Relaxed structures: Fm-3m Pt(100) on P-6m2 TaN(10-11)

9 cells of Pt(100) on 6 of TaN(10-11), with [011] along [11-2-3]; the film is strained by +0.8% and −3.9% in the plane and +2.6% along its normal. The learned potential PET-MAD placed the film on the substrate, for up to three pairs of terminations. DFT then relaxed up to 6 Å on each side of the interface, with the rest of the substrate held and the rest of the film rigid, and the same atoms of each slab alone.

The interface (N42Pt54Ta42), relaxed in r2SCAN+rVV10:
138
Lattice="-2.9305 7.6785 0 -8.7915 0 0 0 0 38.4" pbc="T T F"
N -8.792 2.987 7.228
N -5.862 2.987 7.228
N -2.931 2.987 7.228
N -10.257 6.826 7.228
N -7.327 6.826 7.228
N -4.396 6.826 7.228
Ta -7.321 1.493 7.475
Ta -4.391 1.493 7.475
Ta -1.46 1.493 7.475
Ta -8.787 5.332 7.475
Ta -5.856 5.332 7.475
Ta -2.926 5.332 7.475
N -8.791 0.914 9.053
N -5.861 0.914 9.053
N -2.93 0.914 9.053
N -10.256 4.753 9.053
N -7.326 4.753 9.053
N -4.395 4.753 9.053
Ta -8.79 3.108 9.352
Ta -5.86 3.108 9.352
Ta -2.929 3.108 9.352
Ta -10.255 6.948 9.352
Ta -7.325 6.948 9.352
Ta -4.394 6.948 9.352
N -7.326 2.589 10.974
N -4.396 2.589 10.974
N -1.465 2.589 10.974
N -8.791 6.428 10.974
N -5.861 6.428 10.974
N -2.93 6.428 10.974
Ta -8.791 0.962 11.26
Ta -5.86 0.962 11.26
Ta -2.93 0.962 11.26
Ta -10.256 4.801 11.26
Ta -7.325 4.801 11.26
Ta -4.395 4.801 11.26
N -7.326 0.446 12.844
N -4.396 0.446 12.844
N -1.465 0.446 12.844
N -8.791 4.285 12.844
N -5.861 4.285 12.844
N -2.93 4.285 12.844
Ta -7.326 2.646 13.162
Ta -4.396 2.646 13.162
Ta -1.465 2.646 13.162
Ta -8.791 6.485 13.162
Ta -5.861 6.485 13.162
Ta -2.93 6.485 13.162
N -5.862 2.137 14.747
N -10.257 5.974 14.749
N -4.397 5.976 14.749
N -8.793 2.136 14.751
N -2.931 2.134 14.751
N -7.328 5.974 14.752
Ta -7.328 0.492 15.066
Ta -4.395 0.491 15.068
Ta -1.468 0.492 15.07
Ta -8.793 4.331 15.07
Ta -5.864 4.332 15.068
Ta -2.931 4.33 15.066
N -5.862 0 16.647
N -4.397 3.84 16.649
N -7.329 3.834 16.674
N -1.468 3.832 16.659
N -5.864 7.668 16.673
N -2.932 7.676 16.661
Ta -8.791 2.185 16.983
Ta -5.867 2.186 16.976
Ta -2.939 2.178 16.991
Ta -10.265 6.02 16.984
Ta -7.33 6.021 16.991
Ta -4.397 6.025 16.978
N -7.323 1.688 18.42
N -4.399 1.715 18.421
N -1.472 1.694 18.436
N -5.864 5.526 18.435
N -2.928 5.536 18.415
N -8.798 5.551 18.431
Ta -5.877 0.047 18.922
Ta -4.406 3.887 18.928
Ta -8.802 0.045 18.96
Ta -2.936 0.003 18.998
Ta -7.345 3.863 19
Ta -1.473 3.857 18.953
Pt -8.26 2.245 21.066
Pt -5.664 3.099 21.105
Pt -6.61 5.64 21.096
Pt -4.038 6.532 21.081
Pt -10.213 7.348 21.13
Pt -4.656 0.493 21.175
Pt -2.06 1.377 21.162
Pt -3.034 3.921 21.154
Pt -9.214 4.776 21.186
Pt -0.248 0.541 23.19
Pt -6.451 1.394 23.175
Pt -3.85 2.235 23.202
Pt -1.221 3.093 23.218
Pt -7.404 3.949 23.196
Pt -4.812 4.809 23.178
Pt -2.224 5.656 23.187
Pt -8.396 6.5 23.214
Pt -5.778 7.357 23.211
Pt -4.636 0.535 25.215
Pt -2.023 1.391 25.212
Pt -8.208 2.237 25.21
Pt -5.613 3.089 25.207
Pt -3.011 3.947 25.209
Pt -9.19 4.804 25.217
Pt -6.578 5.653 25.21
Pt -3.981 6.5 25.212
Pt -10.176 7.358 25.205
Pt -0.23 0.53 27.202
Pt -6.416 1.383 27.202
Pt -3.812 2.237 27.202
Pt -1.207 3.09 27.202
Pt -7.393 3.943 27.202
Pt -4.788 4.796 27.202
Pt -2.184 5.649 27.202
Pt -8.37 6.503 27.202
Pt -5.765 7.356 27.202
Pt -4.627 0.531 29.214
Pt -2.022 1.384 29.214
Pt -8.208 2.238 29.214
Pt -5.603 3.091 29.214
Pt -2.998 3.944 29.214
Pt -9.185 4.797 29.214
Pt -6.58 5.65 29.214
Pt -3.975 6.503 29.214
Pt -10.162 7.356 29.214
Pt -0.233 0.534 31.176
Pt -6.42 1.387 31.176
Pt -3.815 2.241 31.176
Pt -1.21 3.094 31.176
Pt -7.396 3.947 31.176
Pt -4.792 4.8 31.176
Pt -2.187 5.653 31.176
Pt -8.373 6.506 31.176
Pt -5.768 7.359 31.176

The strained slab of Fm-3m Pt(100) alone (Pt54), relaxed in r2SCAN+rVV10:
54
Lattice="-2.9305 7.6785 0 -8.7915 0 0 0 0 23.04" pbc="T T F"
Pt -4.616 0.525 6.563
Pt -2.011 1.379 6.562
Pt -8.198 2.233 6.563
Pt -5.593 3.084 6.563
Pt -2.989 3.939 6.563
Pt -9.175 4.792 6.563
Pt -6.57 5.643 6.563
Pt -3.965 6.498 6.563
Pt -10.152 7.351 6.563
Pt -0.219 0.525 8.528
Pt -6.405 1.378 8.528
Pt -3.8 2.231 8.527
Pt -1.196 3.085 8.527
Pt -7.382 3.937 8.529
Pt -4.777 4.791 8.528
Pt -2.173 5.644 8.528
Pt -8.359 6.497 8.528
Pt -5.754 7.35 8.528
Pt -4.611 0.523 10.525
Pt -2.007 1.377 10.525
Pt -8.193 2.229 10.525
Pt -5.588 3.082 10.525
Pt -2.984 3.936 10.525
Pt -9.171 4.789 10.525
Pt -6.565 5.642 10.525
Pt -3.96 6.495 10.525
Pt -10.147 7.349 10.525
Pt -0.214 0.522 12.522
Pt -6.4 1.375 12.522
Pt -3.795 2.228 12.522
Pt -1.191 3.082 12.522
Pt -7.377 3.935 12.522
Pt -4.772 4.788 12.522
Pt -2.167 5.641 12.522
Pt -8.354 6.494 12.522
Pt -5.749 7.347 12.522
Pt -4.61 0.523 14.533
Pt -2.006 1.376 14.533
Pt -8.192 2.229 14.533
Pt -5.587 3.082 14.533
Pt -2.982 3.936 14.533
Pt -9.169 4.789 14.533
Pt -6.564 5.642 14.533
Pt -3.959 6.495 14.533
Pt -10.146 7.348 14.533
Pt -0.217 0.526 16.496
Pt -6.403 1.379 16.496
Pt -3.799 2.232 16.496
Pt -1.194 3.086 16.496
Pt -7.38 3.939 16.496
Pt -4.775 4.792 16.496
Pt -2.171 5.645 16.496
Pt -8.357 6.498 16.496
Pt -5.752 7.351 16.496
